Relaxed point defects in Ag2ZnSiTe4 (I-4)

Each is one defect in a periodic cell, named by the atoms that it adds and removes. Nearby atoms may have rearranged, and its site needn't be the most stable one. Unless it was free, the lattice is the bulk crystal's, which may come from another functional.

Si in place of one Zn atom (Ag24Si13Te48Zn11, charge +2), relaxed in r2SCAN:
96
Lattice="-9.5071 -9.5071 -5.9516 -9.5071 9.5071 5.9516 -6.3381 6.3381 -11.9031" pbc="T T T"
Te -14.117 -1.622 -16.363
Ag -15.811 0.02 -14.862
Te -14.236 -4.565 -13.373
Te -20.52 1.738 -13.409
Te -14.19 1.768 -13.4
Ag -12.661 -6.351 -11.862
Si -15.84 -3.171 -11.906
Ag -19.013 0.019 -11.862
Ag -12.666 -0.005 -11.941
Zn -9.529 3.134 -11.938
Zn -15.823 3.216 -11.913
Ag -19.036 6.337 -11.872
Te -10.899 -4.812 -10.411
Te -14.451 -1.569 -10.426
Te -10.95 1.513 -10.388
Te -17.259 1.552 -10.405
Te -8.069 4.777 -10.409
Te -14.41 4.856 -10.394
Te -17.261 7.87 -10.405
Te -20.815 4.822 -10.344
Te -10.876 7.87 -10.346
Si -9.515 6.245 -8.952
Ag -12.638 -3.206 -8.934
Si -15.933 0.015 -8.905
Si -9.517 -0.012 -8.937
Ag -6.376 3.13 -8.902
Ag -19.015 3.197 -8.914
Ag -12.704 3.167 -8.944
Si -22.171 6.435 -8.945
Si -15.839 6.365 -8.929
Ag -18.995 9.527 -8.946
Ag -12.677 9.51 -8.917
Te -11.017 -7.755 -7.474
Te -11.045 -1.434 -7.48
Te -14.318 1.368 -7.507
Te -17.343 4.924 -7.475
Te -11.043 4.911 -7.455
Te -20.633 7.766 -7.461
Te -14.326 7.778 -7.461
Te -17.348 11.252 -7.463
Te -17.394 -1.433 -7.443
Te -8 1.386 -7.443
Te -7.944 7.73 -7.423
Zn -6.343 -0.045 -5.955
Ag -15.83 3.154 -5.972
Ag -9.512 3.177 -5.974
Zn -18.972 6.338 -5.954
Zn -12.707 6.347 -5.958
Zn -12.674 12.668 -5.96
Zn -12.633 -6.34 -5.944
Ag -15.84 -3.16 -5.926
Ag -9.525 -3.175 -5.948
Zn -12.653 -0.007 -5.944
Ag -15.827 9.525 -5.931
Te -4.911 1.624 -4.453
Te -14.096 4.677 -4.454
Te -7.729 4.749 -4.468
Te -11.29 8.006 -4.458
Te -11.239 -4.707 -4.404
Te -7.771 -1.661 -4.432
Te -14.076 -1.646 -4.43
Te -17.582 1.646 -4.446
Te -11.234 1.658 -4.438
Te -17.583 7.996 -4.437
Te -14.099 11.065 -4.412
Si -12.663 -3.168 -2.959
Si -6.325 -3.164 -2.98
Ag -15.833 0.007 -2.972
Ag -9.5 0 -2.966
Ag -3.143 -0.012 -2.967
Si -18.994 3.167 -2.981
Si -12.668 3.175 -2.98
Si -6.236 3.16 -2.958
Ag -15.838 6.339 -2.978
Ag -9.555 6.393 -2.98
Si -12.685 9.527 -2.963
Te -7.842 1.804 -1.55
Te -11.169 -1.732 -1.491
Te -4.82 -1.734 -1.514
Te -14.186 1.761 -1.509
Te -17.501 4.605 -1.523
Te -11.125 4.597 -1.54
Te -4.788 4.615 -1.49
Te -14.183 8.082 -1.514
Te -11.153 10.949 -1.519
Ag -6.331 0.042 -0.004
Zn -15.836 3.202 -0.026
Zn -9.498 3.191 0.005
Ag -12.661 6.325 -0.013
Zn -9.54 9.523 0.029
Te -14.422 4.819 1.509
Te -8.078 4.82 1.519
Te -10.927 7.843 1.509
Si -9.497 6.343 2.981
Te -7.965 7.756 4.432
Ag -9.502 9.494 5.929

One Zn vacancy (Ag24Si12Te48Zn11, charge -2), relaxed in r2SCAN:
95
Lattice="-9.5071 -9.5071 -5.9516 -9.5071 9.5071 5.9516 -6.3381 6.3381 -11.9031" pbc="T T T"
Te -14.096 -1.662 -16.306
Ag -15.954 -0.119 -14.753
Te -20.533 1.733 -13.409
Te -14.195 1.703 -13.398
Te -14.285 -4.354 -13.291
Ag -18.923 -0.05 -12.002
Zn -15.86 3.125 -11.901
Ag -12.696 6.318 -11.899
Ag -6.361 6.34 -11.862
Ag -12.745 -0.117 -11.772
Zn -9.514 3.199 -11.849
Te -14.671 -1.59 -10.507
Te -10.994 -4.831 -10.4
Te -17.28 1.524 -10.365
Te -10.944 1.496 -10.397
Te -20.748 4.811 -10.411
Te -14.453 4.802 -10.382
Te -17.268 7.864 -10.383
Te -10.961 7.865 -10.418
Te -8.117 4.832 -10.339
Ag -12.808 -3.052 -9.049
Si -15.782 -0.008 -8.957
Si -9.512 0.012 -8.905
Ag -19.023 3.165 -8.919
Ag -12.66 3.177 -8.906
Si -22.205 6.263 -8.89
Si -15.852 6.337 -8.913
Si -9.505 6.428 -8.882
Ag -19.031 9.506 -8.905
Ag -12.687 9.508 -8.937
Ag -6.243 3.29 -8.797
Te -11.04 -7.756 -7.454
Te -17.372 -1.397 -7.498
Te -11.06 -1.434 -7.491
Te -8.01 1.455 -7.454
Te -11.028 4.925 -7.469
Te -20.679 7.759 -7.473
Te -14.323 1.444 -7.441
Te -17.38 4.933 -7.44
Te -14.329 7.759 -7.449
Te -17.384 11.275 -7.449
Te -7.927 7.549 -7.335
Ag -3.316 3.232 -6.059
Zn -12.675 0.007 -5.963
Zn -6.347 0.03 -5.96
Ag -9.552 -3.179 -5.949
Ag -15.852 3.175 -5.93
Zn -19.07 6.341 -5.935
Zn -12.639 6.344 -5.946
Ag -15.855 9.52 -5.927
Zn -12.673 12.666 -5.946
Ag -9.453 3.268 -5.834
Te -7.539 4.758 -4.572
Te -14.102 -1.655 -4.452
Te -7.763 -1.66 -4.461
Te -11.266 -4.73 -4.411
Te -17.629 1.648 -4.442
Te -4.938 1.643 -4.42
Te -11.254 1.664 -4.449
Te -14.092 4.706 -4.429
Te -17.617 7.985 -4.43
Te -11.221 8.003 -4.438
Te -14.116 11.055 -4.405
Ag -9.377 6.229 -3.093
Si -12.687 -3.183 -2.982
Si -6.371 -3.189 -2.963
Ag -15.856 0.004 -2.984
Ag -9.511 -0.005 -2.99
Ag -3.198 -0.001 -2.974
Si -19.055 3.181 -2.987
Si -12.672 3.173 -2.976
Si -6.422 3.186 -3.011
Ag -15.863 6.339 -2.962
Si -12.67 9.505 -2.991
Te -4.839 4.581 -1.556
Te -11.151 -1.767 -1.531
Te -4.837 -1.77 -1.509
Te -7.878 1.725 -1.499
Te -14.2 1.76 -1.511
Te -17.515 4.577 -1.511
Te -11.135 4.604 -1.543
Te -14.203 8.099 -1.515
Te -11.201 10.943 -1.496
Ag -12.664 -0.003 -0.016
Zn -15.885 3.144 0.026
Zn -9.513 3.165 -0.011
Zn -3.216 3.188 -0.021
Ag -12.688 6.326 -0.009
Ag -6.351 6.341 -0.046
Zn -9.519 9.5 -0.043
Te -14.446 4.814 1.509
Te -8.099 4.828 1.506
Te -10.936 7.864 1.51
Si -9.517 6.342 2.979
Te -7.997 7.759 4.448
